Relaxed structures from a DFT study of the Σ3 (11 11 -1)/(115)[1-10] asymmetric tilt grain boundary in fcc Rh

They can include metastable forms and reference structures, such as a clean host or a free molecule. Learned potentials proposed many of the starting structures, and made any amorphous part.

One form of the boundary (Rh137), relaxed in r2SCAN:
137
Lattice="2.6874 0 0 1.3437 20.9466 -0.0045 0 3.4466 33.7382" pbc="T T T"
Rh 3.359 12.395 0.031
Rh 3.359 16.177 0.25
Rh 3.359 19.944 0.57
Rh 2.016 2.822 0.959
Rh 2.016 6.57 1.235
Rh 2.016 10.374 1.313
Rh 2.016 14.215 1.457
Rh 2.016 17.967 1.746
Rh 0.672 0.805 2.095
Rh 0.672 4.636 2.482
Rh 0.672 8.36 2.664
Rh 3.359 12.229 2.662
Rh 3.359 15.995 2.943
Rh 3.359 19.748 3.25
Rh 2.016 2.607 3.62
Rh 2.016 10.243 3.89
Rh 2.016 6.471 4.041
Rh 2.016 14.003 4.119
Rh 2.016 17.776 4.44
Rh 0.672 0.578 4.757
Rh 0.672 4.389 5.159
Rh 3.359 11.989 5.315
Rh 3.359 15.773 5.6
Rh 0.672 9.189 5.831
Rh 3.359 19.567 5.952
Rh 2.016 2.352 6.268
Rh 0.672 6.653 6.451
Rh 2.016 13.739 6.765
Rh 2.016 17.542 7.092
Rh 2.016 11.005 7.373
Rh 2.016 21.356 7.488
Rh 0.672 3.995 7.82
Rh 2.016 8.429 8.005
Rh 3.359 15.483 8.24
Rh 3.359 19.308 8.586
Rh 2.016 5.96 8.716
Rh 3.359 12.791 8.861
Rh 2.016 2.185 9.185
Rh 0.672 10.207 9.539
Rh 2.016 17.23 9.72
Rh 2.016 21.056 10.109
Rh 0.672 7.639 10.249
Rh 2.016 14.579 10.363
Rh 0.672 4.864 10.77
Rh 2.016 11.991 11.036
Rh 3.359 18.981 11.198
Rh 0.672 2.306 11.606
Rh 2.016 9.404 11.723
Rh 3.359 16.358 11.859
Rh 2.016 6.716 12.344
Rh 3.359 13.776 12.53
Rh 2.016 20.734 12.649
Rh 2.016 4.143 13.047
Rh 0.672 11.187 13.213
Rh 2.016 18.14 13.34
Rh 2.016 1.625 13.911
Rh 0.672 8.542 13.853
Rh 2.016 15.566 14.025
Rh 0.672 5.953 14.549
Rh 2.016 12.983 14.709
Rh 3.359 19.948 14.781
Rh 0.672 3.409 15.346
Rh 2.016 10.371 15.363
Rh 3.359 17.364 15.51
Rh 2.016 7.777 16.035
Rh 3.359 14.794 16.205
Rh 2.016 21.772 16.162
Rh 2.016 5.212 16.779
Rh 0.672 12.193 16.869
Rh 2.016 19.174 16.96
Rh 0.672 9.592 17.534
Rh 2.016 2.614 17.577
Rh 2.016 16.609 17.704
Rh 0.672 7.022 18.229
Rh 2.016 14.015 18.376
Rh 3.359 20.977 18.393
Rh 0.672 4.438 18.958
Rh 2.016 11.403 19.03
Rh 3.359 18.433 19.19
Rh 2.016 8.82 19.714
Rh 2.016 22.761 19.828
Rh 3.359 15.844 19.886
Rh 2.016 6.246 20.399
Rh 3.359 13.199 20.526
Rh 2.016 20.243 20.692
Rh 2.016 3.652 21.09
Rh 0.672 10.61 21.209
Rh 2.016 17.67 21.395
Rh 0.672 8.028 21.88
Rh 2.016 14.982 22.016
Rh 3.359 22.08 22.133
Rh 0.672 5.405 22.541
Rh 2.016 12.395 22.702
Rh 3.359 19.522 22.969
Rh 2.016 9.807 23.376
Rh 3.359 16.747 23.49
Rh 2.016 3.33 23.63
Rh 2.016 7.156 24.019
Rh 3.359 14.179 24.2
Rh 2.016 22.201 24.554
Rh 0.672 11.595 24.878
Rh 2.016 18.426 25.023
Rh 0.672 5.078 25.153
Rh 0.672 8.903 25.498
Rh 2.016 15.957 25.734
Rh 3.359 20.391 25.919
Rh 2.016 3.03 26.251
Rh 2.016 13.381 26.366
Rh 2.016 6.844 26.647
Rh 2.016 10.647 26.974
Rh 3.359 17.733 27.288
Rh 2.016 22.034 27.471
Rh 0.672 4.819 27.787
Rh 3.359 15.197 27.908
Rh 0.672 8.613 28.139
Rh 0.672 12.397 28.424
Rh 3.359 19.997 28.58
Rh 3.359 23.808 28.982
Rh 2.016 6.61 29.299
Rh 2.016 10.382 29.62
Rh 2.016 17.915 29.698
Rh 2.016 14.143 29.849
Rh 2.016 21.779 30.119
Rh 0.672 4.638 30.489
Rh 0.672 8.391 30.796
Rh 0.672 12.157 31.077
Rh 3.359 16.026 31.074
Rh 3.359 19.75 31.257
Rh 3.359 23.581 31.644
Rh 2.016 6.419 31.993
Rh 2.016 10.171 32.282
Rh 2.016 14.012 32.426
Rh 2.016 17.816 32.504
Rh 2.016 21.564 32.779
Rh 0.672 4.442 33.169
Rh 0.672 8.208 33.489
Rh 0.672 11.991 33.708

One form of the boundary (Rh138), relaxed in r2SCAN:
138
Lattice="2.6874 0 0 1.3437 20.9466 -0.0066 0 7.2249 33.9927" pbc="T T T"
Rh 2.016 10.473 0
Rh 2.016 14.306 0.336
Rh 2.016 18.071 0.564
Rh 0.672 0.894 0.707
Rh 0.672 4.677 0.874
Rh 0.672 8.472 1.154
Rh 3.359 12.299 1.496
Rh 3.359 16.137 1.833
Rh 3.359 19.858 2.002
Rh 2.016 2.689 2.113
Rh 2.016 6.494 2.338
Rh 2.016 10.285 2.652
Rh 2.016 14.115 2.993
Rh 2.016 17.953 3.332
Rh 2.016 21.63 3.424
Rh 0.672 4.524 3.525
Rh 0.672 8.296 3.826
Rh 3.359 12.088 4.144
Rh 3.359 15.923 4.498
Rh 2.016 2.526 4.704
Rh 3.359 19.787 4.874
Rh 2.016 6.304 4.993
Rh 2.016 10.092 5.32
Rh 2.016 13.872 5.639
Rh 2.016 17.699 6.029
Rh 0.672 4.281 6.163
Rh 0.672 8.084 6.477
Rh 0.672 1.539 6.688
Rh 0.672 11.892 6.825
Rh 3.359 15.647 7.141
Rh 2.016 19.955 7.293
Rh 2.016 6.045 7.628
Rh 2.016 9.86 7.967
Rh 2.016 3.34 8.237
Rh 2.016 13.68 8.354
Rh 2.016 17.264 8.711
Rh 3.359 21.716 8.856
Rh 0.672 7.793 9.111
Rh 0.672 11.625 9.459
Rh 3.359 19.25 9.55
Rh 0.672 5.116 9.733
Rh 3.359 15.434 10.046
Rh 0.672 2.538 10.404
Rh 2.016 9.543 10.594
Rh 2.016 13.364 10.983
Rh 2.016 20.917 11.097
Rh 2.016 6.901 11.238
Rh 2.016 18.135 11.588
Rh 2.016 4.316 11.909
Rh 0.672 11.288 12.075
Rh 2.016 15.571 12.455
Rh 3.359 22.677 12.586
Rh 0.672 8.67 12.738
Rh 3.359 19.993 13.187
Rh 0.672 6.095 13.408
Rh 2.016 13.036 13.524
Rh 3.359 17.419 13.861
Rh 0.672 3.512 14.087
Rh 2.016 10.445 14.219
Rh 3.359 14.894 14.747
Rh 2.016 21.816 14.713
Rh 2.016 7.877 14.909
Rh 2.016 19.23 15.38
Rh 2.016 5.304 15.592
Rh 0.672 12.247 15.658
Rh 2.016 16.692 16.15
Rh 3.359 23.642 16.236
Rh 0.672 9.668 16.395
Rh 3.359 21.048 16.893
Rh 2.016 14.08 16.997
Rh 0.672 7.113 17.102
Rh 3.359 18.493 17.6
Rh 0.672 4.519 17.759
Rh 2.016 11.469 17.845
Rh 3.359 15.913 18.337
Rh 2.016 22.857 18.403
Rh 2.016 8.931 18.615
Rh 2.016 20.283 19.086
Rh 0.672 13.267 19.248
Rh 2.016 6.345 19.282
Rh 2.016 17.716 19.776
Rh 3.359 24.649 19.908
Rh 0.672 10.742 20.134
Rh 2.016 15.124 20.471
Rh 3.359 22.065 20.587
Rh 0.672 8.168 20.808
Rh 3.359 19.491 21.257
Rh 0.672 5.484 21.409
Rh 2.016 12.59 21.54
Rh 3.359 16.873 21.92
Rh 2.016 23.845 22.086
Rh 2.016 10.025 22.407
Rh 2.016 21.26 22.757
Rh 2.016 7.244 22.898
Rh 2.016 14.797 23.012
Rh 2.016 18.618 23.401
Rh 3.359 25.623 23.591
Rh 0.672 12.726 23.949
Rh 3.359 23.045 24.262
Rh 0.672 8.911 24.445
Rh 3.359 16.535 24.536
Rh 3.359 20.367 24.884
Rh 0.672 6.445 25.139
Rh 2.016 10.897 25.284
Rh 2.016 14.481 25.641
Rh 2.016 24.821 25.758
Rh 2.016 18.301 26.028
Rh 2.016 22.116 26.367
Rh 2.016 8.206 26.702
Rh 0.672 12.514 26.854
Rh 3.359 16.269 27.17
Rh 3.359 26.622 27.307
Rh 3.359 20.076 27.518
Rh 3.359 23.88 27.832
Rh 2.016 10.462 27.966
Rh 2.016 14.288 28.356
Rh 2.016 18.069 28.675
Rh 2.016 21.856 29.002
Rh 0.672 8.374 29.121
Rh 2.016 25.635 29.291
Rh 0.672 12.238 29.497
Rh 0.672 16.073 29.851
Rh 3.359 19.865 30.169
Rh 3.359 23.637 30.47
Rh 2.016 6.531 30.571
Rh 2.016 10.208 30.663
Rh 2.016 14.045 31.002
Rh 2.016 17.876 31.343
Rh 2.016 21.667 31.657
Rh 2.016 25.471 31.882
Rh 0.672 8.303 31.993
Rh 0.672 12.024 32.162
Rh 0.672 15.862 32.499
Rh 3.359 19.689 32.841
Rh 3.359 23.484 33.121
Rh 3.359 27.266 33.288
Rh 2.016 10.089 33.431
Rh 2.016 13.855 33.659

One form of the boundary (Rh141), relaxed in r2SCAN:
141
Lattice="2.6874 0 0 1.3437 20.9466 -0.0027 -1.3437 -2.2725 34.7595" pbc="T T T"
Rh 1.344 0 0
Rh 1.344 3.839 0.325
Rh 1.344 7.601 0.551
Rh 1.344 11.367 0.712
Rh 1.344 15.145 0.891
Rh 1.344 18.94 1.16
Rh 2.687 1.826 1.486
Rh 2.687 5.672 1.818
Rh 2.687 9.387 1.994
Rh 2.687 13.161 2.13
Rh 2.687 16.961 2.353
Rh 2.687 20.757 2.648
Rh 1.344 3.645 2.975
Rh 1.344 7.496 3.325
Rh 1.344 11.154 3.423
Rh 1.344 14.988 3.547
Rh 1.344 18.767 3.833
Rh 0 1.616 4.132
Rh 2.687 5.455 4.473
Rh 2.687 12.982 4.73
Rh 2.687 9.336 4.896
Rh 2.687 16.774 5.01
Rh 2.687 20.57 5.317
Rh 1.344 3.406 5.615
Rh 1.344 7.235 5.992
Rh 1.344 14.744 6.185
Rh 1.344 18.563 6.484
Rh 1.344 11.98 6.716
Rh 0 1.433 6.811
Rh 2.687 5.184 7.111
Rh 1.344 9.445 7.35
Rh 2.687 16.518 7.643
Rh 2.687 20.352 7.961
Rh 1.344 3.238 8.33
Rh 2.687 13.793 8.258
Rh 1.344 6.839 8.642
Rh 2.687 11.229 8.901
Rh 1.344 18.279 9.113
Rh 0 1.191 9.438
Rh 2.687 8.764 9.629
Rh 1.344 15.586 9.747
Rh 0 5.031 10.017
Rh 1.344 13.008 10.439
Rh 2.687 20.051 10.576
Rh 1.344 2.96 10.948
Rh 1.344 10.454 11.159
Rh 2.687 17.381 11.236
Rh 1.344 7.731 11.695
Rh 2.687 14.791 11.932
Rh 0 0.877 12.036
Rh 1.344 5.17 12.452
Rh 2.687 12.212 12.639
Rh 1.344 19.178 12.7
Rh 2.687 9.557 13.276
Rh 1.344 16.579 13.408
Rh 1.344 2.653 13.477
Rh 0 6.998 13.949
Rh 1.344 13.985 14.125
Rh 1.344 0.035 14.159
Rh 0 4.493 14.759
Rh 1.344 11.362 14.791
Rh 2.687 18.384 14.855
Rh 1.344 8.798 15.494
Rh 0 1.864 15.59
Rh 2.687 15.777 15.592
Rh 1.344 6.277 16.243
Rh 0 -0.75 16.302
Rh 2.687 13.168 16.302
Rh 1.344 3.702 16.986
Rh 2.687 10.6 17.007
Rh 1.344 17.595 17.022
Rh 1.344 1.075 17.738
Rh 0 8.07 17.752
Rh 1.344 14.968 17.773
Rh 0 5.502 18.457
Rh 1.344 12.392 18.516
Rh 2.687 19.42 18.457
Rh 0 2.893 19.168
Rh 2.687 16.806 19.169
Rh 1.344 9.872 19.265
Rh 0 0.286 19.904
Rh 1.344 7.308 19.968
Rh 2.687 14.177 20.001
Rh 1.344 4.685 20.634
Rh 1.344 18.634 20.601
Rh 2.687 11.672 20.811
Rh 1.344 16.017 21.282
Rh 1.344 2.091 21.351
Rh 0 9.113 21.484
Rh 1.344 -0.509 22.059
Rh 0 6.457 22.12
Rh 1.344 13.499 22.307
Rh 2.687 17.792 22.724
Rh 0 3.879 22.827
Rh 1.344 10.939 23.064
Rh 0 1.288 23.523
Rh 1.344 8.216 23.6
Rh 1.344 15.709 23.811
Rh 0 -1.381 24.184
Rh 1.344 5.661 24.32
Rh 2.687 13.638 24.742
Rh 1.344 3.084 25.012
Rh 0 9.906 25.13
Rh 2.687 17.479 25.321
Rh 1.344 0.391 25.647
Rh 0 7.441 25.859
Rh 1.344 11.831 26.117
Rh 1.344 15.432 26.429
Rh 0 4.877 26.501
Rh 0 -1.682 26.798
Rh 0 2.152 27.116
Rh 1.344 9.225 27.41
Rh 0 13.486 27.648
Rh 2.687 17.237 27.948
Rh 1.344 6.69 28.044
Rh 1.344 0.107 28.275
Rh 1.344 3.926 28.574
Rh 1.344 11.434 28.767
Rh 1.344 15.264 29.144
Rh 0 -1.9 29.442
Rh 0 1.896 29.749
Rh 0 9.333 29.863
Rh 0 5.687 30.029
Rh 0 13.215 30.286
Rh 2.687 17.054 30.627
Rh 1.344 -0.097 30.926
Rh 1.344 3.681 31.212
Rh 1.344 7.515 31.337
Rh 1.344 11.174 31.434
Rh 1.344 15.025 31.784
Rh 0 -2.087 32.111
Rh 0 1.708 32.406
Rh 0 5.509 32.629
Rh 0 9.283 32.765
Rh 0 12.998 32.941
Rh 0 16.844 33.273
Rh 1.344 -0.27 33.599
Rh 1.344 3.524 33.868
Rh 1.344 7.302 34.047
Rh 1.344 11.069 34.208
Rh 1.344 14.831 34.435

One form of the boundary (Rh136), relaxed in r2SCAN:
136
Lattice="2.6874 0 0 1.3437 20.9466 -0.0032 -1.3437 6.7756 33.5598" pbc="T T T"
Rh 3.359 12.385 0.143
Rh 3.359 16.203 0.419
Rh 3.359 19.968 0.611
Rh 2.016 2.772 0.836
Rh 2.016 6.564 1.041
Rh 2.016 10.387 1.325
Rh 2.016 14.202 1.615
Rh 2.016 18.024 1.88
Rh 0.672 0.804 2.103
Rh 0.672 4.573 2.264
Rh 0.672 8.394 2.508
Rh 0.672 12.198 2.798
Rh 3.359 16.006 3.094
Rh 3.359 19.837 3.358
Rh 2.016 2.574 3.55
Rh 2.016 6.408 3.691
Rh 2.016 10.214 3.989
Rh 2.016 13.994 4.271
Rh 2.016 17.802 4.549
Rh 0.672 4.399 4.871
Rh 2.016 21.671 4.962
Rh 0.672 8.213 5.155
Rh 0.672 12.031 5.482
Rh 3.359 15.768 5.76
Rh 3.359 19.591 5.995
Rh 2.016 6.181 6.324
Rh 2.016 10.009 6.635
Rh 2.016 3.4 6.855
Rh 2.016 13.845 6.998
Rh 2.016 17.512 7.218
Rh 3.359 21.804 7.461
Rh 0.672 7.948 7.783
Rh 0.672 11.799 8.115
Rh 0.672 5.224 8.391
Rh 3.359 19.318 8.506
Rh 0.672 15.67 8.649
Rh 0.672 2.652 9.034
Rh 2.016 9.708 9.253
Rh 2.016 13.576 9.621
Rh 2.016 21.111 9.79
Rh 2.016 7.021 9.882
Rh 2.016 18.296 10.448
Rh 2.016 4.441 10.567
Rh 0.672 11.478 10.718
Rh 2.016 15.75 11.13
Rh 3.359 22.845 11.285
Rh 0.672 8.821 11.377
Rh 0.672 20.179 11.925
Rh 0.672 6.237 12.062
Rh 2.016 13.229 12.165
Rh 0.672 17.575 12.64
Rh 0.672 3.669 12.774
Rh 2.016 10.617 12.855
Rh 0.672 15.06 13.446
Rh 2.016 21.99 13.424
Rh 2.016 8.033 13.549
Rh 2.016 19.401 14.128
Rh 2.016 5.459 14.259
Rh 0.672 12.43 14.293
Rh 2.016 16.85 14.897
Rh 3.359 23.812 14.941
Rh 0.672 9.831 15.025
Rh 0.672 21.223 15.619
Rh 0.672 7.259 15.741
Rh 2.016 14.264 15.676
Rh 0.672 18.656 16.344
Rh 0.672 4.682 16.442
Rh 2.016 11.646 16.463
Rh 0.672 16.071 17.098
Rh 2.016 23.035 17.119
Rh 2.016 9.061 17.217
Rh 2.016 20.457 17.82
Rh 2.016 6.494 17.942
Rh 0.672 13.453 17.885
Rh 2.016 17.886 18.536
Rh -0.672 3.905 18.62
Rh 0.672 10.867 18.664
Rh 2.016 15.287 19.268
Rh 0.672 22.258 19.302
Rh 0.672 8.316 19.433
Rh 0.672 19.684 20.012
Rh 0.672 5.727 20.137
Rh 2.016 12.657 20.115
Rh 0.672 17.1 20.706
Rh 2.016 24.048 20.787
Rh 2.016 10.142 20.921
Rh 0.672 14.488 21.396
Rh 2.016 21.48 21.499
Rh 2.016 7.538 21.636
Rh 2.016 18.896 22.184
Rh -0.672 4.872 22.276
Rh 0.672 11.967 22.431
Rh 2.016 16.239 22.843
Rh 0.672 23.276 22.994
Rh 0.672 9.421 23.113
Rh 0.672 20.696 23.679
Rh 0.672 6.606 23.771
Rh 0.672 14.141 23.94
Rh 0.672 18.009 24.308
Rh 2.016 25.065 24.527
Rh 2.016 12.047 24.912
Rh -0.672 8.399 25.055
Rh 2.016 22.493 25.17
Rh 2.016 15.918 25.446
Rh 2.016 19.769 25.778
Rh -0.672 5.913 26.1
Rh 0.672 10.205 26.343
Rh 0.672 13.872 26.563
Rh 0.672 24.317 26.706
Rh 0.672 17.708 26.926
Rh 0.672 21.536 27.237
Rh -0.672 8.126 27.566
Rh -0.672 11.949 27.801
Rh 2.016 15.685 28.079
Rh 2.016 19.504 28.406
Rh 0.672 6.046 28.599
Rh 2.016 23.318 28.69
Rh 0.672 9.915 29.012
Rh 0.672 13.723 29.29
Rh 0.672 17.503 29.572
Rh 0.672 21.308 29.87
Rh 0.672 25.143 30.011
Rh -0.672 7.88 30.202
Rh -0.672 11.711 30.467
Rh 2.016 15.519 30.763
Rh 2.016 19.323 31.052
Rh 2.016 23.144 31.296
Rh 2.016 26.913 31.458
Rh 0.672 9.693 31.681
Rh 0.672 13.515 31.946
Rh 0.672 17.33 32.236
Rh 0.672 21.153 32.52
Rh 0.672 24.945 32.725
Rh -0.672 7.749 32.95
Rh -0.672 11.514 33.142
Rh -0.672 15.332 33.418
